Relaxed crystal structures

GaAlP2S8 (P222), relaxed in r2SCAN+D4:
{"group": "P222", "cell": {"a": 5.643, "b": 5.725, "c": 9.482}, "sites": [["Ga", "1a", 0, 0, 0], ["Al", "1f", 0.5, 0, 0.5], ["P", "1c", 0, 0.5, 0], ["P", "1d", 0, 0, 0.5], ["S", "4u", 0.2115, 0.2782, 0.1158], ["S", "4u", 0.2251, 0.2043, 0.6185]]}

GaAlN2 (P3m1), relaxed in r2SCAN+D4:
{"group": "P3m1", "cell": {"a": 3.134, "c": 5.077}, "sites": [["Al", "1b", "1/3", "2/3", 0], ["N", "1b", "1/3", "2/3", 0.3719], ["Ga", "1c", "2/3", "1/3", 0.502], ["N", "1c", "2/3", "1/3", 0.8872]]}

GaAlBr4 (I41/a), relaxed in r2SCAN+D4:
{"group": "I4_1/a", "origin": 2, "cell": {"a": 6.792, "c": 16.131}, "sites": [["Al", "4a", 0, 0.25, 0.125], ["Ga", "4b", 0, 0.25, 0.625], ["Br", "16f", 0.1445, 0.0025, 0.2031]]}

GaAlF4 (P4/mmm), relaxed in r2SCAN+D4:
{"group": "P4/mmm", "cell": {"a": 3.591, "c": 6.152}, "sites": [["Al", "1a", 0, 0, 0], ["Ga", "1d", 0.5, 0.5, 0.5], ["F", "2f", 0, 0.5, 0], ["F", "2g", 0, 0, 0.2891]]}

GaF (P4/nmm), relaxed in r2SCAN+D4:
{"group": "P4/nmm", "origin": 1, "cell": {"a": 3.696, "c": 4.513}, "sites": [["F", "2a", 0, 0, 0], ["Ga", "2c", 0, 0.5, 0.2908]]}

GaAlBr4 (I-42m), relaxed in r2SCAN+D4:
{"group": "I-42m", "cell": {"a": 6.969, "c": 8.084}, "sites": [["Al", "2a", 0, 0, 0], ["Ga", "2b", 0, 0, 0.5], ["Br", "8i", 0.1906, 0.1906, 0.1663]]}

GaAlCl4 (I-42m), relaxed in r2SCAN+D4:
{"group": "I-42m", "cell": {"a": 6.566, "c": 7.847}, "sites": [["Al", "2a", 0, 0, 0], ["Ga", "2b", 0, 0, 0.5], ["Cl", "8i", 0.1873, 0.1873, 0.1603]]}

GaAlBr2Cl2 (Fmm2), relaxed in r2SCAN+D4:
{"group": "Fmm2", "cell": {"a": 9.306, "b": 9.827, "c": 7.995}, "sites": [["Al", "4a", 0, 0, 0], ["Ga", "4a", 0, 0, 0.5186], ["Cl", "8d", 0.187, 0, 0.1561], ["Br", "8c", 0, 0.1907, 0.8302]]}

GaAlI2Cl2 (Fmm2), relaxed in r2SCAN+D4:
{"group": "Fmm2", "cell": {"a": 9.402, "b": 10.693, "c": 8.347}, "sites": [["Al", "4a", 0, 0, 0], ["Ga", "4a", 0, 0, 0.5225], ["Cl", "8d", 0.1844, 0, 0.1509], ["I", "8c", 0, 0.1941, 0.8226]]}

GaAlI2Cl2 (Fmm2), relaxed in r2SCAN:
{"group": "Fmm2", "cell": {"a": 9.515, "b": 10.858, "c": 8.488}, "sites": [["Al", "4a", 0, 0, 0], ["Ga", "4a", 0, 0, 0.5433], ["Cl", "8d", 0.1828, 0, 0.147], ["I", "8c", 0, 0.1902, 0.822]]}

GaAlI2Cl2 (Cmcm), relaxed in r2SCAN+D4:
{"group": "Cmcm", "cell": {"a": 10.715, "b": 8.347, "c": 9.531}, "sites": [["Al", "4c", 0, 0.1476, 0.25], ["Ga", "4c", 0, 0.6595, 0.25], ["I", "8g", 0.1916, 0.9676, 0.25], ["Cl", "8f", 0, 0.303, 0.0704]]}

GaAlI2Br2 (Fmm2), relaxed in r2SCAN+D4:
{"group": "Fmm2", "cell": {"a": 9.946, "b": 10.772, "c": 8.403}, "sites": [["Al", "4a", 0, 0, 0], ["Ga", "4a", 0, 0, 0.5194], ["Br", "8d", 0.1881, 0, 0.1609], ["I", "8c", 0, 0.1931, 0.8246]]}

GaAlI2Cl2 (C2), relaxed in r2SCAN+D4:
{"group": "I2", "cell": {"a": 7.334, "b": 6.075, "c": 9.31, "beta": 79.09}, "sites": [["Al", "2a", 0, 0, 0], ["Ga", "2b", 0, 0.3293, 0.5], ["I", "4c", 0.2206, 0.2424, 0.1128], ["Cl", "4c", 0.1643, 0.7964, 0.8385]]}
